Relaxed structures: amorphous Fe55Co23P22

A learned potential made each cell by melting and quenching, and DFT then relaxed it at 0 K.

A cell of the glass, with its volume free (Co22Fe54P22), relaxed in r2SCAN:
98
Lattice="10.4203 0 0 0 10.4203 0 0 0 10.4203" pbc="T T T"
Fe 7.415 5.14 0.247
P 5.154 9.005 0.177
P 10.185 5.855 0.32
Fe 9.79 9.23 0.348
Fe 4.966 6.231 0.536
Fe 4.456 1.876 0.819
Fe 7.953 2.515 0.771
P 1.55 9.636 0.965
Co 1.867 5.84 1.078
Fe 8.291 7.366 1.051
Fe 3.139 7.836 1.063
Co 1.953 1.585 1.176
Fe 3.769 10.079 1.643
Co 6.171 0.287 1.725
Fe 10.084 0.839 1.76
Fe 10.403 3.686 1.768
Co 5.383 4.05 1.771
Co 2.769 3.694 1.956
P 8.228 9.659 2.144
Fe 5.682 8.088 2.236
Fe 9.407 5.788 2.526
Fe 6.645 5.906 2.499
P 6.189 2.301 2.721
Fe 10.322 8.708 2.675
Fe 7.89 3.84 2.824
Fe 3.955 5.89 2.807
P 1.557 7.172 2.873
Fe 1.97 10.419 3.148
Co 7.943 1.177 3.215
Fe 3.928 1.853 3.195
Co 1.298 5.029 3.382
Fe 8.092 7.66 3.485
Fe 1.421 2.437 3.623
P 9.551 2.486 3.581
Fe 3.462 8.238 3.589
P 4.8 10.036 3.584
Co 6.853 9.506 3.946
P 3.168 4.099 4.14
Fe 10.189 0.293 4.19
Fe 5.63 4.098 4.286
P 7.8 5.503 4.48
Co 10.329 6.997 4.478
Co 9.718 4.455 4.584
Fe 5.603 6.884 4.583
Fe 5.836 1.341 4.861
Fe 2.438 6.436 4.922
Fe 1.458 8.851 5.069
P 9.504 8.875 5.302
P 1.671 0.806 5.391
Co 7.697 2.901 5.413
Co 3.577 10.232 5.356
Fe 8.157 0.313 5.579
Fe 3.447 2.456 5.617
Fe 0.009 2.343 5.696
Co 1.639 4.187 5.882
Fe 7.66 7.622 5.929
P 3.759 8.075 5.898
Co 4.211 5.148 5.95
Fe 5.904 9.363 6.079
P 0.266 5.788 6.181
Co 6.783 5.181 6.343
Fe 5.483 3.204 6.647
Co 0.093 0.137 6.89
P 4.715 0.869 6.876
Co 0.172 7.818 6.945
Co 9.283 4.228 7.007
P 8.858 1.983 7.19
Fe 5.493 7.221 7.216
Fe 2.675 6.591 7.335
Co 6.842 1.118 7.392
Fe 2.51 1.226 7.467
Fe 2.258 9.165 7.599
Fe 2.91 3.953 7.872
Fe 7.829 9.252 7.916
Fe 0.582 2.669 8.132
P 7.712 5.623 8.233
Fe 0.727 5.443 8.348
Fe 7.297 3.351 8.366
Fe 5.411 9.661 8.437
Fe 5.228 5.159 8.484
P 10.103 9.181 8.534
Co 4.692 2.207 8.676
Fe 8.89 0.808 9.143
Co 3.99 7.759 9.073
Fe 9.091 7.192 9.168
Fe 6.569 7.342 9.42
Fe 0.947 0.381 9.452
P 2.654 2.132 9.528
Fe 9.316 4.134 9.498
P 2.879 5.906 9.499
Fe 1.327 7.807 9.579
Fe 3.303 10.202 9.705
Fe 6.477 1.044 9.789
P 5.89 3.47 10.126
Fe 1.382 3.929 10.166
Co 3.769 4.081 10.275
P 10.2 2.232 10.401
Fe 7.421 9.396 10.416

A cell of the glass, with its volume free (Co24Fe56P22), relaxed in r2SCAN:
102
Lattice="10.5605 0 0 0 10.5605 0 0 0 10.5605" pbc="T T T"
Co 0.61 10.217 0.017
Fe 0.707 3.968 0.249
Co 4.903 7.724 0.213
P 3.289 10.429 0.229
Co 10.067 6.205 0.504
Co 5.625 10.317 0.546
Co 8.83 2.864 0.685
Co 2.433 8.472 0.664
P 8.038 4.939 0.785
Fe 5.501 3.402 1.149
P 3.9 5.316 1.154
Co 2.979 3.252 1.589
Fe 6.05 5.74 1.605
Fe 1.775 5.827 1.691
Co 4.224 1.258 1.818
Fe 0.745 2.017 1.81
Co 10.488 8.599 1.798
P 8.225 9.586 1.799
Fe 7.321 1.392 1.917
Co 6.438 8.297 1.912
Fe 8.417 6.901 2.037
Fe 9.801 4.589 2.241
Fe 4.169 9.246 2.184
Fe 1.761 10.463 2.428
P 1.944 7.976 2.707
P 9.34 2.312 2.8
Co 9.856 0.105 2.891
Fe 4.216 6.942 2.886
Fe 7.464 3.826 2.954
Co 10.481 6.661 3.209
Fe 6.253 10.407 3.16
Fe 1.207 4.049 3.344
Fe 5.467 2.464 3.535
Fe 3.692 4.496 3.463
P 6.616 6.913 3.581
Fe 2.728 2.177 3.666
P 4.064 0.276 3.884
Fe 8.477 8.462 3.871
Fe 0.4 8.908 4.223
Fe 2.192 6.362 4.344
Fe 8.084 1.307 4.387
Fe 0.485 1.38 4.508
Fe 5.799 5.052 4.452
Fe 8.39 5.678 4.462
Fe 5.344 8.624 4.475
Co 9.574 3.572 4.572
Fe 2.905 8.829 4.596
P 0.177 5.445 5.008
P 7.247 9.758 5.337
Co 5.699 0.956 5.391
Fe 7.034 3.18 5.414
P 3.725 5.261 5.568
Fe 2.94 1.013 5.746
Fe 9.529 10.142 5.685
Fe 1.697 3.618 5.81
Co 4.391 3.111 5.888
Fe 6.865 7.312 5.925
Co 9.506 7.272 5.889
Fe 4.167 7.34 6.315
Fe 1.332 9.833 6.31
Fe 9.416 2.31 6.506
Fe 1.358 6.778 6.701
P 0.923 1.405 6.789
P 3.484 9.498 6.834
Co 10 4.791 6.917
Fe 5.899 5.156 6.929
Co 5.767 9.36 6.927
Fe 7.738 0.608 7.017
P 8.014 3.946 7.394
P 10.358 8.708 7.386
Co 4.584 0.852 7.461
Fe 6.264 2.417 7.593
Fe 3.255 5.209 7.673
Fe 2.788 2.601 7.849
Fe 7.983 6.204 7.764
Fe 8.115 8.71 7.907
Co 10.173 0.218 8.218
P 1.153 4.852 8.307
Co 5.849 7.38 8.282
P 4.72 3.732 8.438
Fe 2.282 0.354 8.519
Fe 0.502 2.773 8.465
Fe 1.871 8.522 8.469
Fe 10.192 6.829 8.554
P 3.686 7.129 8.744
Fe 8.506 2.141 8.789
Co 6.434 0.227 8.876
Fe 4.315 9.399 9.024
Fe 9.338 4.635 9.366
Fe 6.866 4.03 9.507
Co 4.558 1.851 9.732
Fe 5.033 5.568 9.716
P 6.69 8.799 9.782
Fe 2.985 4.057 9.926
Fe 1.954 6.253 9.855
Co 7.372 6.665 10.112
P 10.359 1.657 10.188
P 0.566 7.985 10.279
Fe 8.466 0.232 10.368
P 6.761 1.86 10.354
Fe 8.928 8.481 10.366
Fe 2.17 1.786 10.497

A cell of the glass, with its volume free (Co22Fe54P22), relaxed in r2SCAN:
98
Lattice="10.4285 0 0 0 10.4285 0 0 0 10.4285" pbc="T T T"
Fe 3.183 10.402 0.025
Fe 2.471 2.59 0.144
Fe 6.628 3.493 0.164
Fe 1.449 8.21 0.255
Fe 10.319 3.47 0.393
Co 4.192 8.105 0.806
P 9.54 7.54 0.873
Fe 6.835 8.081 0.988
Fe 5.338 5.76 1.178
Fe 4.844 2.089 1.315
Fe 8.33 5.619 1.37
P 1.4 0.463 1.457
Fe 5.34 10.105 1.468
P 1.417 4.936 1.56
P 8.401 3.351 1.73
P 8.202 9.804 1.823
Fe 9.695 1.345 1.88
Fe 7.181 1.409 1.868
Fe 3.555 4.086 2.084
Co 10.349 9.336 2.088
Fe 2.99 6.556 2.184
Fe 1.345 2.754 2.26
Fe 2.483 9.085 2.411
Fe 0.611 6.911 2.494
Co 6.208 3.711 2.573
Co 3.143 1.323 2.705
P 6.689 6.691 2.808
Fe 10.056 4.362 3.071
Co 4.771 7.873 3.155
Fe 8.667 7.75 3.254
Fe 6.631 9.422 3.442
P 4.26 10.055 3.474
Fe 0.969 0.511 3.838
Fe 4.908 5.399 3.771
Co 8.196 2.636 3.865
Fe 1.984 4.909 3.943
Fe 8.693 0.087 4.018
Fe 7.766 5.145 3.989
Fe 5.874 1.311 4.054
Co 4.111 3.234 4.314
Fe 0.202 8.704 4.347
Fe 2.381 7.429 4.42
Fe 1.578 2.696 4.626
Co 10.176 6.339 4.678
P 6.343 3.548 4.809
P 9.932 1.763 5.026
Fe 6.724 7.538 5.036
Fe 3.561 1.055 5.27
P 4.551 7.089 5.277
Fe 9.827 3.947 5.431
Fe 4.807 9.335 5.433
Fe 2.047 9.659 5.725
P 8.34 6.055 5.838
P 7.157 9.896 5.779
Co 3.52 5.209 6.033
P 1.45 6.01 6.004
Co 7.833 1.684 6.098
Fe 8.775 8.243 6.127
Fe 5.999 5.515 6.203
Co 9.961 10.334 6.292
P 3.07 2.988 6.406
Co 0.619 7.934 6.649
Fe 5.251 2.954 6.707
Fe 1.35 1.372 6.761
Fe 7.743 4.008 6.817
Fe 3.067 7.751 6.792
Co 1.318 4.066 6.866
Co 5.667 0.681 7.004
Fe 5.795 8.343 7.306
Fe 9.898 5.607 7.436
Co 3.631 10.146 7.581
Fe 9.676 2.618 7.792
Fe 7.605 6.492 7.891
Co 7.707 10.334 8.049
P 4.095 6.13 8.075
Co 7.024 2.364 8.312
P 9.822 0.236 8.437
Fe 1.356 9.391 8.391
Co 3.232 4.117 8.494
Fe 5.805 4.565 8.486
Fe 1.682 6.485 8.457
P 2.549 1.29 8.68
Fe 9.763 7.701 8.744
P 0.957 4.195 8.982
Co 4.65 1.911 9.06
Fe 3.436 8.208 9.06
P 7.417 8.434 9.091
Fe 8.652 4.336 9.176
Co 5.58 7.117 9.407
Fe 5.349 9.702 9.418
Co 0.676 1.127 9.927
P 7.085 5.725 10.007
P 6.414 1.09 10.12
Fe 8.623 1.742 10.078
Fe 9.115 9.459 10.219
Co 0.306 5.926 10.321
Fe 3.207 5.981 10.326
P 4.393 3.883 10.351

A cell of the glass, with its volume free (Co24Fe56P22), relaxed in r2SCAN:
102
Lattice="10.541 0 0 0 10.541 0 0 0 10.541" pbc="T T T"
Fe 5.396 1.024 0.025
P 9.595 3.461 0.118
Fe 6.571 7.702 0.063
P 9.383 10.168 0.141
Co 7.193 10.076 0.275
Co 0.624 8.871 0.567
Co 8.121 5.791 0.725
Co 6.946 3.281 0.887
P 10.182 6.877 0.898
Co 3.041 5.551 0.987
Fe 4.666 9.434 1.178
P 4.772 6.894 1.31
Co 3.371 1.231 1.54
Fe 8.624 1.454 1.489
Fe 0.655 5.032 1.604
Co 0.686 2.438 1.686
Fe 8.744 8.433 1.65
Fe 2.582 7.737 1.794
P 5.049 2.621 1.851
P 2.121 9.943 1.878
Fe 2.727 3.504 2.082
Co 5.121 4.765 2.178
Co 6.005 0.74 2.338
Fe 9.137 3.777 2.253
P 6.84 9.233 2.264
Fe 10.356 10.406 2.383
P 7.288 4.902 2.598
Fe 6.588 7.051 2.712
Fe 0.245 7.971 2.968
Fe 9.257 6.177 3.075
Fe 1.799 1.066 3.443
Fe 7.194 2.626 3.384
Co 8.105 0.133 3.559
Fe 1.706 6.063 3.62
Fe 3.967 10.24 3.574
Fe 9.973 2.043 3.719
Fe 4.208 7.241 3.668
P 3.589 4.815 3.837
Fe 4.236 2.285 3.915
P 0.036 4.431 3.943
Co 8.338 8.291 4.086
Fe 1.881 9.142 4.181
Co 5.927 9.185 4.202
Co 1.824 3.249 4.399
Fe 5.873 5.105 4.501
Fe 6.076 0.95 4.805
Fe 8.402 4.233 4.76
Fe 10.121 10.053 4.801
P 8.353 6.437 5.308
Fe 8.372 1.671 5.388
Fe 10.433 7.467 5.375
P 2.21 7.293 5.475
Fe 6.249 7.3 5.487
P 0.834 1.286 5.599
Fe 2.996 0.517 5.733
Co 6.359 3.199 5.743
Co 3.741 3.829 5.75
Co 4.011 8.467 5.798
Fe 10.425 3.251 6.007
Co 7.715 9.95 5.999
Fe 1.423 5.217 6.13
Fe 4.232 5.979 6.317
P 4.629 2.023 6.422
Co 1.456 9.19 6.609
Co 5.153 10.409 6.567
Fe 6.936 5.314 6.886
P 9.661 9.154 6.887
P 8.353 3.26 7.008
Fe 9.529 5.361 7.065
Co 8.142 7.594 7.245
P 6.271 8.761 7.243
Fe 9.642 0.973 7.312
Fe 6.817 1.377 7.572
Fe 2.626 7.138 7.71
Fe 2.575 3.325 7.777
Fe 5.107 4.021 7.814
Fe 1.6 1.03 7.867
Fe 0.147 7.332 7.93
Fe 3.414 9.516 7.929
Fe 5.438 6.92 8.241
Fe 10.363 3.174 8.417
P 1.189 5.23 8.355
Fe 4.125 1.349 8.483
Fe 7.916 9.867 8.551
Fe 0.058 9.832 8.806
Fe 7.918 4.041 9.046
Fe 3.48 5.338 9.042
P 7.786 6.254 8.99
P 1.8 8.561 9.236
Fe 5.422 9.592 9.187
P 6.121 2.806 9.41
Fe 8.304 1.622 9.532
Co 9.934 5.444 9.629
Fe 9.062 7.974 9.737
Co 3.907 7.714 9.939
P 2.501 1.904 10.046
Fe 0.248 1.419 10.07
Co 1.512 3.88 10.173
Fe 5.778 5.371 10.226
Fe 1.513 6.586 10.177
Co 2.869 10.214 10.195
Fe 4.154 3.42 10.432
